Relaxed structures from a DFT study of an adlayer of iPr-dad on Al/Co-terminated CoAl(110)

They can include metastable forms and reference structures, such as a clean host or a free molecule. Learned potentials proposed many of the starting structures, and made any amorphous part.

A slab (Al56C16Co56H32N4), relaxed in rev-vdW-DF2 with the first 56 atoms held:
164
Lattice="13.9062 0 0 -4.6354 11.472 0 0 0 27.5" pbc="T T F"
Al 0 0 6
Al 6.953 0 6
Co 4.635 0.819 6
Co 11.589 0.819 6
Al 2.318 1.639 6
Al 9.271 1.639 6
Co 0 2.458 6
Co 6.953 2.458 6
Al 4.635 3.278 6
Al 11.589 3.278 6
Co 2.318 4.097 6
Co 9.271 4.097 6
Al 0 4.917 6
Al 6.953 4.917 6
Co -2.318 5.736 6
Co 4.635 5.736 6
Al 2.318 6.555 6
Al 9.271 6.555 6
Co 0 7.375 6
Co 6.953 7.375 6
Al -2.318 8.194 6
Al 4.635 8.194 6
Co 2.318 9.014 6
Co 9.271 9.014 6
Al 0 9.833 6
Al 6.953 9.833 6
Co -2.318 10.653 6
Co 4.635 10.653 6
Al 3.477 0 8.007
Al 10.43 0 8.007
Co 1.159 0.819 8.007
Co 8.112 0.819 8.007
Al 5.794 1.639 8.007
Al 12.747 1.639 8.007
Co 3.477 2.458 8.007
Co 10.43 2.458 8.007
Al 1.159 3.278 8.007
Al 8.112 3.278 8.007
Co -1.159 4.097 8.007
Co 5.794 4.097 8.007
Al 3.477 4.917 8.007
Al 10.43 4.917 8.007
Co 1.159 5.736 8.007
Co 8.112 5.736 8.007
Al -1.159 6.555 8.007
Al 5.794 6.555 8.007
Co 3.477 7.375 8.007
Co 10.43 7.375 8.007
Al 1.159 8.194 8.007
Al 8.112 8.194 8.007
Co -1.159 9.014 8.007
Co 5.794 9.014 8.007
Al -3.477 9.833 8.007
Al 3.477 9.833 8.007
Co 1.159 10.653 8.007
Co 8.112 10.653 8.007
Co 4.621 0.821 10.012
Co 11.575 0.819 10.012
Al 2.302 1.618 9.989
Al 9.255 1.62 9.988
Co -0.001 2.458 10.022
Co 6.952 2.459 10.022
Al 4.651 3.299 9.989
Al 11.605 3.301 9.993
Co 2.329 4.096 10.014
Co 9.286 4.097 10.011
Al -0.009 4.923 10.027
Al 6.949 4.924 10.033
Co 4.621 5.726 10.024
Co 11.57 5.723 10.024
Al 2.313 6.561 10.01
Al 9.266 6.557 10.01
Co 0.002 7.374 9.981
Co 6.956 7.371 9.985
Al -2.319 8.194 9.994
Al 4.636 8.193 9.99
Co 2.317 9.017 9.983
Co 9.271 9.014 9.985
Al 0.007 9.83 10.007
Al 6.961 9.827 10.01
Co -2.302 10.662 10.023
Co 4.651 10.662 10.022
Al -4.626 11.464 10.025
Al 2.325 11.466 10.029
Co 3.478 2.457 11.865
Co 10.412 2.483 11.864
Co 1.155 5.766 11.938
Co 8.131 5.766 11.949
Co 3.497 7.39 11.921
Co 10.438 7.376 11.924
Co -1.167 9.004 11.918
Co 5.777 8.992 11.918
Co 1.155 10.623 11.941
Co 8.121 10.626 11.937
Co 1.218 0.889 12.03
Co 8.176 0.894 12.03
Co -1.222 4.031 12.048
Co 5.727 4.023 12.034
Al -1.162 6.566 12.047
Al 5.815 1.56 12.061
Al 12.76 1.567 12.053
Al 1.136 3.356 12.067
Al 8.091 3.362 12.064
Al 5.807 6.556 12.076
Al 1.164 8.195 12.114
Al 8.111 8.197 12.117
Al -3.475 9.819 12.076
Al 3.469 9.827 12.071
Al 5.839 11.386 12.231
Al 3.433 4.999 12.254
Al -1.122 11.396 12.27
Al 10.412 4.995 12.353
N 2.444 0.834 13.675
N 9.424 0.791 13.654
C 2.766 2.242 13.723
C 9.749 2.194 13.727
C 11.151 2.637 13.704
C 4.164 2.694 13.731
N 4.486 4.101 13.671
N 11.499 4.038 13.752
H 11.872 1.975 14.232
H 4.885 2.058 14.278
H 9.039 2.825 14.294
H 2.039 2.885 14.259
H -0.335 5.805 14.49
H 5.101 5.817 14.647
H 4.154 10.541 14.609
H -2.8 10.601 14.676
H -0.076 0.679 14.808
H -1.912 6.595 14.815
C 9.032 0.104 14.919
H 6.96 0.734 14.864
H 6.97 4.192 14.853
C 4.884 4.772 14.942
C 2.027 0.184 14.952
C 11.994 4.436 15.106
C -1.228 5.791 15.137
H -1.168 3.665 15.403
H 6.453 11.037 15.39
C 0.743 0.761 15.539
H 2.821 5.251 15.452
H -0.548 11.233 15.521
C 7.797 0.706 15.58
C 6.138 4.182 15.576
H 0.862 1.821 15.821
H 10.074 5.155 15.827
C 10.223 0.041 15.877
H 7.988 1.728 15.944
H 5.972 3.147 15.915
C 3.705 4.79 15.918
C 3.181 0.211 15.956
H 10.35 3.42 16.143
C 10.833 4.407 16.108
H 10.519 1.049 16.211
H 3.442 3.769 16.237
H -0.904 6.019 16.164
H 3.416 1.243 16.262
H 7.496 0.095 16.444
H 0.459 0.206 16.446
H 6.433 4.777 16.454
H 3.964 5.367 16.818
H 5.326 10.927 16.771
H -1.722 11.117 16.861
H 11.196 4.642 17.119

A slab (Al56C16Co56H32N4), relaxed in rev-vdW-DF2 with the first 56 atoms held:
164
Lattice="13.9062 0 0 -4.6354 11.472 0 0 0 27.5" pbc="T T F"
Al 0 0 6
Al 6.953 0 6
Co 4.635 0.819 6
Co 11.589 0.819 6
Al 2.318 1.639 6
Al 9.271 1.639 6
Co 0 2.458 6
Co 6.953 2.458 6
Al 4.635 3.278 6
Al 11.589 3.278 6
Co 2.318 4.097 6
Co 9.271 4.097 6
Al 0 4.917 6
Al 6.953 4.917 6
Co -2.318 5.736 6
Co 4.635 5.736 6
Al 2.318 6.555 6
Al 9.271 6.555 6
Co 0 7.375 6
Co 6.953 7.375 6
Al -2.318 8.194 6
Al 4.635 8.194 6
Co 2.318 9.014 6
Co 9.271 9.014 6
Al 0 9.833 6
Al 6.953 9.833 6
Co -2.318 10.653 6
Co 4.635 10.653 6
Al 3.477 0 8.007
Al 10.43 0 8.007
Co 1.159 0.819 8.007
Co 8.112 0.819 8.007
Al 5.794 1.639 8.007
Al 12.747 1.639 8.007
Co 3.477 2.458 8.007
Co 10.43 2.458 8.007
Al 1.159 3.278 8.007
Al 8.112 3.278 8.007
Co -1.159 4.097 8.007
Co 5.794 4.097 8.007
Al 3.477 4.917 8.007
Al 10.43 4.917 8.007
Co 1.159 5.736 8.007
Co 8.112 5.736 8.007
Al -1.159 6.555 8.007
Al 5.794 6.555 8.007
Co 3.477 7.375 8.007
Co 10.43 7.375 8.007
Al 1.159 8.194 8.007
Al 8.112 8.194 8.007
Co -1.159 9.014 8.007
Co 5.794 9.014 8.007
Al -3.477 9.833 8.007
Al 3.477 9.833 8.007
Co 1.159 10.653 8.007
Co 8.112 10.653 8.007
Co 4.62 0.821 10.012
Co 11.573 0.821 10.012
Al 2.301 1.621 9.988
Al 9.254 1.621 9.988
Co -0.002 2.459 10.024
Co 6.951 2.459 10.023
Al 4.652 3.301 9.993
Al 11.605 3.301 9.993
Co 2.331 4.097 10.013
Co 9.284 4.097 10.013
Al -0.005 4.923 10.033
Al 6.948 4.923 10.033
Co 4.619 5.723 10.024
Co 11.572 5.723 10.024
Al 2.314 6.558 10.01
Al 9.267 6.558 10.01
Co 0.004 7.372 9.981
Co 6.957 7.372 9.981
Al -2.319 8.194 9.991
Al 4.634 8.194 9.991
Co 2.317 9.015 9.983
Co 9.27 9.016 9.982
Al 0.007 9.829 10.007
Al 6.96 9.829 10.007
Co -2.303 10.663 10.021
Co 4.65 10.663 10.021
Al -4.628 11.465 10.026
Al 2.325 11.465 10.026
Co 3.46 2.481 11.863
Co 10.413 2.48 11.863
Co 1.176 5.768 11.945
Co 8.129 5.768 11.945
Co 3.491 7.379 11.923
Co 10.444 7.379 11.923
Co -1.171 8.998 11.915
Co 5.782 8.998 11.915
Co 1.16 10.627 11.938
Co 8.113 10.627 11.938
Co 1.216 0.894 12.026
Co 8.169 0.894 12.026
Co -1.224 4.029 12.05
Co 5.73 4.028 12.05
Al -1.153 6.561 12.046
Al 5.8 6.561 12.046
Al 5.805 1.565 12.056
Al 12.758 1.566 12.056
Al 1.136 3.363 12.072
Al 8.089 3.363 12.071
Al 1.161 8.198 12.114
Al 8.114 8.198 12.114
Al -3.481 9.822 12.07
Al 3.473 9.821 12.071
Al -1.122 11.391 12.244
Al 5.831 11.391 12.245
Al 3.458 4.998 12.345
Al 10.411 4.999 12.343
N 2.449 0.807 13.658
N 9.401 0.808 13.659
C 2.781 2.21 13.722
C 9.732 2.211 13.721
C 4.185 2.646 13.708
C 11.136 2.647 13.709
N 4.539 4.046 13.75
N 11.489 4.048 13.749
H 4.9 1.984 14.243
H 11.85 1.986 14.245
H 2.07 2.849 14.28
H 9.02 2.85 14.278
H -0.33 5.792 14.495
H 6.629 5.788 14.492
H -2.827 10.571 14.632
H 4.125 10.572 14.634
H -0.054 0.705 14.822
H 6.896 0.704 14.821
H -1.898 6.611 14.793
H 5.063 6.607 14.797
C 2.034 0.142 14.928
C 8.985 0.144 14.928
C 5.024 4.451 15.105
C 11.97 4.455 15.106
C -1.231 5.799 15.131
C 5.73 5.795 15.131
H -1.211 3.677 15.424
H 5.751 3.672 15.42
C 0.775 0.742 15.545
C 7.725 0.743 15.545
H -0.55 11.11 15.453
H 6.402 11.116 15.456
H 3.11 5.214 15.792
H 10.053 5.22 15.785
C 3.204 0.11 15.914
C 10.154 0.114 15.916
H 0.928 1.789 15.856
H 7.876 1.791 15.854
H 3.347 3.477 16.13
H 10.289 3.484 16.128
C 3.85 4.454 16.091
C 10.792 4.46 16.088
H 3.48 1.125 16.239
H 10.428 1.131 16.24
H -0.915 6.033 16.159
H 6.049 6.026 16.159
H 0.483 0.169 16.439
H 7.434 0.172 16.439
H -1.706 11.005 16.81
H 5.245 11.01 16.812
H 4.202 4.693 17.106
H 11.142 4.701 17.103

A slab (Al56C16Co56H32N4), relaxed in rev-vdW-DF2 with the first 56 atoms held:
164
Lattice="13.9062 0 0 -4.6354 11.472 0 0 0 27.5" pbc="T T F"
Al 0 0 6
Al 6.953 0 6
Co 4.635 0.819 6
Co 11.589 0.819 6
Al 2.318 1.639 6
Al 9.271 1.639 6
Co 0 2.458 6
Co 6.953 2.458 6
Al 4.635 3.278 6
Al 11.589 3.278 6
Co 2.318 4.097 6
Co 9.271 4.097 6
Al 0 4.917 6
Al 6.953 4.917 6
Co -2.318 5.736 6
Co 4.635 5.736 6
Al 2.318 6.555 6
Al 9.271 6.555 6
Co 0 7.375 6
Co 6.953 7.375 6
Al -2.318 8.194 6
Al 4.635 8.194 6
Co 2.318 9.014 6
Co 9.271 9.014 6
Al 0 9.833 6
Al 6.953 9.833 6
Co -2.318 10.653 6
Co 4.635 10.653 6
Al 3.477 0 8.007
Al 10.43 0 8.007
Co 1.159 0.819 8.007
Co 8.112 0.819 8.007
Al 5.794 1.639 8.007
Al 12.747 1.639 8.007
Co 3.477 2.458 8.007
Co 10.43 2.458 8.007
Al 1.159 3.278 8.007
Al 8.112 3.278 8.007
Co -1.159 4.097 8.007
Co 5.794 4.097 8.007
Al 3.477 4.917 8.007
Al 10.43 4.917 8.007
Co 1.159 5.736 8.007
Co 8.112 5.736 8.007
Al -1.159 6.555 8.007
Al 5.794 6.555 8.007
Co 3.477 7.375 8.007
Co 10.43 7.375 8.007
Al 1.159 8.194 8.007
Al 8.112 8.194 8.007
Co -1.159 9.014 8.007
Co 5.794 9.014 8.007
Al -3.477 9.833 8.007
Al 3.477 9.833 8.007
Co 1.159 10.653 8.007
Co 8.112 10.653 8.007
Al -0.005 0.02 10.04
Co 4.665 0.827 10.015
Co 11.583 0.824 9.988
Al 2.286 1.628 9.986
Al 9.272 1.637 10.004
Co 6.945 2.439 10.028
Co 0.006 2.475 10.022
Al 4.67 3.283 9.987
Al 11.584 3.283 10.002
Co 2.317 4.069 10.004
Co 9.273 4.107 9.995
Al -0.004 4.925 9.999
Al 6.959 4.905 10.037
Co 4.663 5.714 10.003
Co 11.561 5.758 10.003
Al 2.322 6.547 9.999
Al 9.265 6.567 10.037
Co 0.001 7.403 10.004
Co 6.951 7.365 9.995
Al -2.353 8.189 9.987
Al 4.64 8.189 10.002
Co 2.312 8.997 10.022
Co 9.279 9.033 10.028
Al 0.032 9.845 9.986
Al 6.952 9.835 10.004
Co -2.348 10.645 10.015
Co 4.641 10.648 9.988
Al 2.322 11.453 10.04
Co 8.132 0.823 11.932
Co 3.499 2.438 11.856
Co 10.429 2.469 11.933
Co -1.183 4.099 11.919
Co 1.159 5.736 11.915
Co 3.501 7.373 11.919
Co -1.182 9.034 11.856
Co 5.795 9.003 11.933
Co 8.092 10.649 11.932
Al 3.477 0 11.977
Co 1.226 0.863 12.04
Co 5.729 4.057 12.043
Al 3.416 4.939 12.037
Co 8.112 5.736 11.962
Al -1.098 6.533 12.037
Co 10.495 7.415 12.044
Co 1.092 10.609 12.041
Al 10.43 0 12.12
Al 12.726 1.642 12.079
Al 8.126 3.277 12.057
Al 10.439 4.935 12.128
Al 5.785 6.537 12.128
Al 8.098 8.195 12.057
Al 3.498 9.83 12.079
Al 1.089 3.346 12.248
Al 1.229 8.126 12.248
Al 5.849 1.582 12.319
Al -3.531 9.89 12.319
C 3.037 1.935 13.734
N 1.604 2.081 13.676
N 5.351 2.95 13.737
C 3.916 3.111 13.685
C -1.598 8.361 13.685
N -3.034 8.523 13.738
N 0.714 9.39 13.676
C -0.719 9.537 13.734
H 3.519 4.014 14.192
H -1.202 7.457 14.192
H 3.415 1.074 14.313
H -1.096 10.398 14.313
H -0.204 1.935 14.678
H 8.035 3.522 14.675
H 8.189 7.955 14.677
H 2.522 9.532 14.678
H 7.572 1.806 14.819
H 8.655 9.67 14.82
H 5.9 0.235 14.949
H 6.361 5.335 14.889
H 9.86 6.139 14.89
C 0.865 1.922 14.963
C 1.453 9.548 14.963
H -3.575 11.236 14.95
C 5.92 3.226 15.096
C 10.305 8.248 15.097
C 7.38 2.815 15.214
C 8.845 8.661 15.215
H 0.875 4.061 15.372
H 1.438 7.409 15.374
C 5.757 4.681 15.539
H 4.716 5.032 15.505
H -2.4 6.439 15.504
C 10.465 6.792 15.54
C 1.161 0.598 15.661
C 1.161 10.873 15.66
H 5.327 2.584 15.782
H -3.008 8.889 15.783
C 1.135 3.119 15.878
C 1.181 8.353 15.879
H 2.177 0.582 16.09
H 0.145 10.893 16.088
H 2.197 3.159 16.169
H 0.118 8.316 16.17
H 7.684 2.837 16.272
H 8.542 8.639 16.273
H 0.452 0.437 16.487
H 1.869 11.032 16.487
H 6.112 4.795 16.575
H 10.111 6.679 16.576
H 0.536 3.039 16.798
H 1.78 8.431 16.799

A slab (Al56C24Co56H48N6), relaxed in rev-vdW-DF2 with the first 56 atoms held:
190
Lattice="13.9062 0 0 -4.6354 11.472 0 0 0 27.5" pbc="T T F"
Al 0 0 6
Al 6.953 0 6
Co 4.635 0.819 6
Co 11.589 0.819 6
Al 2.318 1.639 6
Al 9.271 1.639 6
Co 0 2.458 6
Co 6.953 2.458 6
Al 4.635 3.278 6
Al 11.589 3.278 6
Co 2.318 4.097 6
Co 9.271 4.097 6
Al 0 4.917 6
Al 6.953 4.917 6
Co -2.318 5.736 6
Co 4.635 5.736 6
Al 2.318 6.555 6
Al 9.271 6.555 6
Co 0 7.375 6
Co 6.953 7.375 6
Al -2.318 8.194 6
Al 4.635 8.194 6
Co 2.318 9.014 6
Co 9.271 9.014 6
Al 0 9.833 6
Al 6.953 9.833 6
Co -2.318 10.653 6
Co 4.635 10.653 6
Al 3.477 0 8.007
Al 10.43 0 8.007
Co 1.159 0.819 8.007
Co 8.112 0.819 8.007
Al 5.794 1.639 8.007
Al 12.747 1.639 8.007
Co 3.477 2.458 8.007
Co 10.43 2.458 8.007
Al 1.159 3.278 8.007
Al 8.112 3.278 8.007
Co -1.159 4.097 8.007
Co 5.794 4.097 8.007
Al 3.477 4.917 8.007
Al 10.43 4.917 8.007
Co 1.159 5.736 8.007
Co 8.112 5.736 8.007
Al -1.159 6.555 8.007
Al 5.794 6.555 8.007
Co 3.477 7.375 8.007
Co 10.43 7.375 8.007
Al 1.159 8.194 8.007
Al 8.112 8.194 8.007
Co -1.159 9.014 8.007
Co 5.794 9.014 8.007
Al -3.477 9.833 8.007
Al 3.477 9.833 8.007
Co 1.159 10.653 8.007
Co 8.112 10.653 8.007
Al 6.956 0.001 10.02
Co 4.63 0.829 10.021
Co 11.621 0.818 10.018
Al 2.301 1.635 9.975
Al 9.289 1.645 10.01
Co -0.027 2.458 9.997
Co 6.958 2.466 10.006
Al 4.627 3.266 10.043
Al 11.571 3.267 9.98
Co 2.334 4.111 10.046
Co 9.276 4.078 9.997
Al 0.022 4.946 9.986
Al 6.938 4.901 9.996
Co 4.617 5.713 10.01
Co -2.305 5.762 10.017
Al 2.308 6.563 10.031
Al 9.271 6.563 10.029
Co -0.014 7.373 10.022
Co 6.973 7.383 10.025
Al -2.322 8.201 9.999
Al 4.646 8.187 10.025
Co 2.313 9.028 9.998
Co 9.246 9.005 10.032
Al 0.011 9.841 10.005
Al 6.968 9.824 10.024
Co 4.65 10.633 9.98
Co -2.319 10.65 9.968
Al 9.268 11.459 9.99
Co 1.13 0.809 11.886
Co 8.182 0.808 11.914
Co -1.178 4.13 11.857
Co 8.065 5.666 11.903
Co 3.482 7.359 11.939
Co -1.133 9.016 11.912
Al 10.429 0.057 11.996
Co 3.399 2.387 11.993
Co 10.497 2.555 12.026
Al 1.129 3.226 12.001
Co 5.764 3.993 12.027
Al 10.414 5.007 12.017
Co 1.119 5.675 12.036
Al 5.778 6.523 12
Co 10.485 7.413 11.962
Al 1.172 8.202 12.048
Co 5.84 9.093 12.003
Al -3.455 9.826 12.008
Co 1.171 10.643 11.995
Co 8.093 10.676 12.021
Al -1.171 11.438 12.015
Al 5.908 1.619 12.089
Al 8.148 3.26 12.107
Al 3.508 9.811 12.054
Al 12.759 1.597 12.211
Al 3.461 4.943 12.236
Al -1.136 6.609 12.312
Al 8.084 7.948 12.435
N 9.607 8.663 13.596
N 5.207 0.883 13.706
C 3.92 1.555 13.743
N 11.714 2.472 13.672
C 12.094 3.858 13.724
N 4.675 4.062 13.68
C -0.403 4.265 13.685
N 6.813 8.837 13.716
C 8.977 10.015 13.683
N -0.037 5.66 13.764
C 3.727 3.007 13.877
C 7.532 10.059 13.865
H 0.308 3.578 14.201
H 3.137 1.018 14.315
H 11.409 4.511 14.286
H 9.548 10.729 14.296
H 7.791 0.786 14.377
H 5.722 5.655 14.43
H 2.038 7.474 14.45
H 2.88 3.27 14.533
H 5.324 7.636 14.494
H 10.725 0.939 14.648
H -1.73 8.636 14.577
H 2.588 10.579 14.611
H 7.126 10.781 14.577
H 11.035 6.381 14.674
H 4.665 10.096 14.658
H 9.268 6.266 14.797
C 11.195 1.893 14.944
H 9.329 3.005 14.878
H 6.965 3.49 14.941
C 5.215 4.78 14.874
H 0.437 8.115 14.911
C 6.004 8.405 14.897
C 7.168 0.129 15.019
C 10.077 8.289 14.968
C 5.725 0.584 15.058
C 0.596 5.964 15.081
H 1.409 5.22 15.203
C 10.154 6.788 15.19
C 1.196 7.355 15.153
H -2.577 10.063 15.22
H 0.135 10.125 15.171
H 3.437 5.954 15.281
C -2.503 8.967 15.294
H 13.124 0.993 15.433
C 5.133 9.521 15.468
H 5.676 1.53 15.62
C 10.106 2.733 15.61
C 6.281 3.999 15.638
H 7.458 6.955 15.643
H 9.314 8.693 15.655
C 4.127 5.287 15.815
C 0.229 11.027 15.791
C 12.35 1.615 15.91
H 7.596 0.124 16.034
C 6.85 7.792 16.01
H -0.779 11.406 16.011
H 10.508 3.656 16.057
H 4.332 9.09 16.089
H 5.709 10.213 16.105
H 12.824 2.556 16.23
H -0.899 4.794 16.182
C -0.39 5.766 16.239
H -1.152 6.557 16.241
H 1.565 7.558 16.171
H 5.827 3.256 16.311
H 3.552 4.459 16.26
H 6.873 4.686 16.262
H 10.25 6.576 16.267
H -2.173 8.722 16.316
H 9.632 2.154 16.417
H 7.514 8.547 16.459
H 4.581 5.849 16.645
H 0.696 10.752 16.75
H 11.989 1.097 16.813
H 6.194 7.421 16.812
H 0.152 5.809 17.196

A slab (Al56C24Co56H48N6), relaxed in rev-vdW-DF2 with the first 56 atoms held:
190
Lattice="13.9062 0 0 -4.6354 11.472 0 0 0 27.5" pbc="T T F"
Al 0 0 6
Al 6.953 0 6
Co 4.635 0.819 6
Co 11.589 0.819 6
Al 2.318 1.639 6
Al 9.271 1.639 6
Co 0 2.458 6
Co 6.953 2.458 6
Al 4.635 3.278 6
Al 11.589 3.278 6
Co 2.318 4.097 6
Co 9.271 4.097 6
Al 0 4.917 6
Al 6.953 4.917 6
Co -2.318 5.736 6
Co 4.635 5.736 6
Al 2.318 6.555 6
Al 9.271 6.555 6
Co 0 7.375 6
Co 6.953 7.375 6
Al -2.318 8.194 6
Al 4.635 8.194 6
Co 2.318 9.014 6
Co 9.271 9.014 6
Al 0 9.833 6
Al 6.953 9.833 6
Co -2.318 10.653 6
Co 4.635 10.653 6
Al 3.477 0 8.007
Al 10.43 0 8.007
Co 1.159 0.819 8.007
Co 8.112 0.819 8.007
Al 5.794 1.639 8.007
Al 12.747 1.639 8.007
Co 3.477 2.458 8.007
Co 10.43 2.458 8.007
Al 1.159 3.278 8.007
Al 8.112 3.278 8.007
Co -1.159 4.097 8.007
Co 5.794 4.097 8.007
Al 3.477 4.917 8.007
Al 10.43 4.917 8.007
Co 1.159 5.736 8.007
Co 8.112 5.736 8.007
Al -1.159 6.555 8.007
Al 5.794 6.555 8.007
Co 3.477 7.375 8.007
Co 10.43 7.375 8.007
Al 1.159 8.194 8.007
Al 8.112 8.194 8.007
Co -1.159 9.014 8.007
Co 5.794 9.014 8.007
Al -3.477 9.833 8.007
Al 3.477 9.833 8.007
Co 1.159 10.653 8.007
Co 8.112 10.653 8.007
Al 6.957 0 10.019
Co 4.629 0.827 10.015
Co 11.621 0.819 10.015
Al 2.301 1.632 9.979
Al 9.289 1.644 10.015
Co -0.025 2.457 9.996
Co 6.963 2.469 10
Al 4.625 3.267 10.045
Al 11.571 3.265 9.977
Co 9.277 4.08 9.993
Al 0.024 4.946 9.985
Al 6.938 4.906 9.996
Co 4.615 5.713 10.012
Co -2.304 5.761 10.015
Al 2.307 6.561 10.031
Al 9.27 6.565 10.028
Co -0.014 7.372 10.023
Co 6.972 7.385 10.024
Al -2.323 8.2 10
Al 4.643 8.185 10.024
Co 2.311 9.027 9.998
Co 9.245 9.006 10.035
Al 0.011 9.841 10.011
Al 6.968 9.825 10.022
Co -2.321 10.648 9.969
Co 4.648 10.634 9.981
Al 9.267 11.459 9.991
Co 2.336 4.107 10.051
Co -1.175 4.124 11.847
Co 1.127 0.804 11.889
Co 8.184 0.793 11.93
Co 8.068 5.677 11.904
Co 3.477 7.355 11.939
Co -1.139 9.013 11.915
Al 10.432 0.058 11.992
Al 5.908 1.64 12.037
Co 3.41 2.365 12.01
Co 10.496 2.557 12.025
Al 1.135 3.22 12.006
Co 5.767 4.007 12.026
Al 10.416 5.006 12.016
Co 1.121 5.671 12.039
Al 5.777 6.527 12.002
Co 10.481 7.408 11.964
Al 1.168 8.205 12.049
Co 5.836 9.092 11.996
Al -3.464 9.822 12.018
Co 1.179 10.661 12.005
Co 8.086 10.68 12.02
Al -1.178 11.431 12.012
Al 8.155 3.27 12.087
Al 3.504 9.801 12.051
Al 12.756 1.599 12.213
Al 3.458 4.938 12.246
Al -1.136 6.606 12.315
Al 8.075 7.957 12.452
N 9.585 8.689 13.614
N 5.307 0.904 13.673
N 11.708 2.475 13.677
C 12.091 3.859 13.709
N 4.663 4.066 13.683
C -0.405 4.254 13.673
N 6.78 8.859 13.722
C 8.948 10.036 13.694
C 3.998 1.528 13.758
N -0.04 5.646 13.764
C 3.757 2.973 13.889
C 7.501 10.08 13.866
H 7.867 0.279 14.091
H 0.299 3.563 14.194
H 11.413 4.523 14.266
H 9.518 10.756 14.303
H 3.258 0.957 14.358
H 5.577 5.737 14.443
H 2.906 3.208 14.549
H 2.003 7.454 14.484
H 5.321 7.627 14.502
H -1.743 8.656 14.578
H 4.435 9.962 14.59
H 7.087 10.81 14.567
H 10.656 1.008 14.7
H 10.99 6.398 14.664
H 1.443 9.942 14.731
H 7.663 1.889 14.836
H 7.144 3.917 14.832
H 9.226 6.306 14.832
C 5.177 4.803 14.876
C 5.956 8.437 14.896
C 5.919 0.593 14.985
C 7.42 0.829 14.954
C 11.204 1.927 14.969
H 9.463 3.236 14.974
H 0.395 8.069 14.964
C 10.062 8.318 14.985
C 0.574 5.928 15.093
H 1.381 5.178 15.216
C 10.128 6.816 15.204
C 1.165 7.317 15.189
H -2.576 10.085 15.24
C -2.509 8.987 15.304
H 13.093 0.909 15.393
H 3.304 5.769 15.38
C 5.009 9.517 15.415
H -0.122 10.454 15.407
C 0.961 10.645 15.428
C 6.345 4.111 15.563
H 5.467 1.295 15.711
C 10.216 2.854 15.68
H 7.453 7.076 15.715
H 9.305 8.726 15.676
H 7.903 0.45 15.868
C 12.376 1.578 15.892
C 4.088 5.181 15.874
H 5.542 10.322 15.948
H 6.037 3.164 16.029
C 6.803 7.896 16.046
H 10.724 3.713 16.148
H 4.294 9.069 16.123
H -0.987 2.49 16.189
H -0.927 4.742 16.17
C -0.426 5.717 16.236
H -1.195 6.502 16.232
H 1.537 7.507 16.208
H 3.63 4.296 16.345
H 10.248 6.6 16.278
H -2.174 8.728 16.321
H 6.754 4.758 16.356
H 1.334 10.453 16.447
H 9.696 2.305 16.478
H 7.427 8.692 16.483
H 4.521 5.793 16.68
H 12.018 1.088 16.812
H 6.148 7.518 16.846
H 0.103 5.761 17.201
